Relaxed crystal structures

GdHg2 (P6/mmm), relaxed in r2SCAN:
{"group": "P6/mmm", "cell": {"a": 4.936, "c": 3.431}, "sites": [["Gd", "1a", 0, 0, 0], ["Hg", "2d", "1/3", "2/3", 0.5]]}

LuHg2 (P6/mmm), relaxed in r2SCAN:
{"group": "P6/mmm", "cell": {"a": 4.853, "c": 3.35}, "sites": [["Lu", "1a", 0, 0, 0], ["Hg", "2d", "1/3", "2/3", 0.5]]}
